Relaxed structures from a DFT study of the aqueous equilibrium [IrCl(H2O)5]²⁺ ⇌ [IrCl(OH)(H2O)4]⁺ + H⁺

They can include metastable forms and fragments. Learned potentials proposed many of the starting structures.

A dissolved species (1 Cl, 10 H, 1 Ir and 5 O atoms, charge +2, singlet), relaxed in B3LYP-D4 in a continuum of water:
17
pbc="F F F"
Ir -0.076 -0.108 -0.216
Cl -1.598 -0.808 -1.842
O -1.229 -0.977 1.262
O 1.319 0.564 1.214
O -1.068 1.695 -0.066
O 1.154 0.685 -1.67
O 1.005 -1.864 -0.311
H -1.031 -0.636 2.154
H 1.482 1.576 -1.444
H -1.827 1.763 -0.677
H 1.594 -1.92 -1.086
H 1.787 -0.167 1.657
H 0.459 -2.672 -0.326
H -1.426 1.869 0.825
H -2.19 -0.866 1.138
H 0.924 1.097 1.928
H 0.723 0.77 -2.541

A dissolved species (1 Cl, 10 H, 1 Ir and 5 O atoms, charge +2, singlet), relaxed in B3LYP-D4 in a continuum of water:
17
pbc="F F F"
Ir 0.141 0.164 0.165
Cl 0.984 2.219 0.894
O 0.706 0.605 -1.771
O -1.72 1.02 -0.083
O -0.347 -0.355 2.103
O -0.646 -1.691 -0.449
O 1.945 -0.809 0.412
H 0.783 1.56 -1.952
H 0.093 0.252 -2.444
H -2.1 0.863 -0.969
H -1.714 1.989 0.037
H -0.664 0.391 2.646
H -1.049 -1.032 2.142
H 0.02 -2.276 -0.855
H -1.369 -1.616 -1.097
H 2.259 -0.846 1.334
H 2.678 -0.437 -0.113

A dissolved species (1 Cl, 10 H, 1 Ir and 5 O atoms, charge +2, singlet), relaxed in B3LYP-D4 in a continuum of water:
17
pbc="F F F"
Ir -0.113 -0.064 -0.185
Cl -1.063 -0.624 -2.243
O -0.236 1.961 -0.571
O 0 -2.066 0.311
O -1.965 -0.022 0.727
O 1.773 -0.074 -1.021
O 0.787 0.404 1.662
H 0.321 0.014 2.424
H 1.851 -0.618 -1.826
H -2.698 -0.296 0.144
H 0.551 2.312 -1.03
H -0.15 -2.658 -0.45
H -2.208 0.86 1.065
H 0.867 -2.322 0.679
H 2.461 -0.395 -0.408
H 0.821 1.363 1.836
H -1.001 2.225 -1.115

A dissolved species (1 Cl, 10 H, 1 Ir and 5 O atoms, charge +2, singlet), relaxed in B3LYP-D4 in a continuum of water:
17
pbc="F F F"
Ir -0.08 -0.108 -0.215
Cl -1.608 -0.804 -1.838
O -1.241 -0.961 1.265
O 1.324 0.561 1.208
O -1.063 1.701 -0.067
O 1.157 0.674 -1.669
O 0.994 -1.869 -0.305
H -0.998 -0.661 2.161
H 1.433 1.591 -1.48
H -1.823 1.773 -0.676
H 1.585 -1.93 -1.078
H 1.798 -0.17 1.645
H 0.446 -2.676 -0.318
H -1.418 1.877 0.825
H -2.196 -0.784 1.174
H 0.938 1.096 1.925
H 0.754 0.692 -2.558

A dissolved species with 12 outer waters (1 Cl, 34 H, 1 Ir and 17 O atoms, charge +2, singlet), relaxed in B3LYP-D4 in a continuum of water:
53
pbc="F F F"
Ir 0.04 -0.645 -0.321
Cl -0.976 -0.969 -2.427
O -1.554 -1.643 0.558
O 0.946 -0.364 1.553
O -0.929 1.167 -0.116
O 1.675 0.343 -1.12
O 1.062 -2.43 -0.471
H -1.569 -1.456 1.533
H 1.694 1.332 -0.9
H -1.763 1.265 -0.66
H 1.695 -2.489 -1.252
H 1.782 -0.92 1.695
H 0.44 -3.207 -0.508
H -1.175 1.396 0.821
H -2.461 -1.349 0.207
H 0.31 -0.601 2.278
H 1.752 0.251 -2.11
O 4.129 -0.862 -0.487
H 4.904 -0.285 -0.561
H 3.349 -0.292 -0.667
O -1.406 1.854 2.446
H -2.031 2.569 2.64
H -0.502 2.227 2.565
O 1.797 -0.24 -3.721
H 2.071 0.362 -4.431
H 0.845 -0.408 -3.851
O -3.19 1.465 -1.474
H -3.095 1.409 -2.437
H -3.678 2.308 -1.287
O 1.285 2.313 2.195
H 1.32 1.342 2.029
H 1.941 2.49 2.887
O -1.212 -0.778 3.071
H -1.369 -1.125 3.962
H -1.451 0.179 3.072
O -3.886 -0.916 -0.335
H -4.512 -0.771 0.391
H -3.75 -0.029 -0.749
O 2.874 -2.489 -2.395
H 3.543 -2.036 -1.84
H 2.58 -1.792 -3.017
O 3.15 -1.718 1.904
H 3.655 -1.374 2.657
H 3.655 -1.443 1.099
O 1.87 2.855 -0.433
H 1.171 3.413 -0.807
H 1.673 2.805 0.534
O -0.904 -4.225 -0.353
H -0.792 -4.917 0.317
H -1.384 -3.501 0.101
O -4.53 3.765 -0.927
H -3.942 4.492 -0.67
H -5.147 3.675 -0.182

A dissolved species (1 Cl, 9 H, 1 Ir and 5 O atoms, charge +1, singlet), relaxed in B3LYP-D4 in a continuum of water:
16
pbc="F F F"
Ir -0.159 -0.081 -0.2
Cl -1.02 -1.637 -1.721
O 0.247 1.254 -1.632
O -0.574 -1.397 1.436
O -2.037 0.76 0.041
O 1.739 -0.874 -0.415
O 0.598 1.344 1.165
H 1.332 1.003 1.707
H 1.737 -1.761 -0.822
H -2.12 1.253 0.879
H 0.083 0.839 -2.493
H -1.075 -2.188 1.167
H -2.206 1.414 -0.663
H 0.229 -1.736 1.868
H 2.269 -0.314 -1.014
H 0.957 2.121 0.698

A dissolved species with 12 outer waters (1 Cl, 33 H, 1 Ir and 17 O atoms, charge +1, singlet), relaxed in B3LYP-D4 in a continuum of water:
52
pbc="F F F"
Ir -0.761 -0.111 -0.331
Cl -1.912 -1.247 -2.052
O -0.356 1.449 -1.583
O -1.164 -1.672 1.021
O -2.545 0.72 0.278
O 1.057 -0.978 -0.857
O 0.245 0.933 1.189
H 0.539 0.304 1.9
H 1.002 -1.871 -1.308
H -2.668 0.679 1.271
H -1.085 1.556 -2.218
H -1.072 -2.592 0.627
H -2.664 1.677 0.004
H -0.54 -1.633 1.786
H 1.583 -0.368 -1.451
H 1.061 1.423 0.854
O -2.881 0.718 2.918
H -2.468 -0.059 3.325
H -2.255 1.464 3.087
O 2.112 1.03 -2.19
H 1.139 1.298 -2.166
H 2.394 1.035 -3.117
O -0.115 3.831 -0.53
H 0.072 4.443 -1.257
H -0.191 2.919 -0.959
O -0.93 -4.081 -0.038
H -0.571 -4.72 0.596
H -0.221 -3.959 -0.714
O -2.935 1.672 -2.998
H -2.885 0.705 -2.856
H -2.973 1.791 -3.959
O -2.913 3.196 -0.614
H -2.019 3.595 -0.546
H -2.967 2.865 -1.535
O 3.319 -4.094 -0.38
H 3.215 -3.353 0.264
H 3.24 -4.904 0.147
O 2.217 2.41 0.271
H 2.429 2.002 -0.595
H 1.579 3.122 0.042
O -1.092 2.773 2.837
H -0.495 2.965 3.576
H -0.562 2.225 2.217
O 1.094 -3.455 -1.766
H 1.126 -3.68 -2.708
H 1.939 -3.788 -1.358
O 0.782 -1.105 2.829
H 1.617 -1.457 2.433
H 0.876 -1.14 3.793
O 2.793 -1.835 1.152
H 3.573 -1.263 1.222
H 2.236 -1.431 0.446
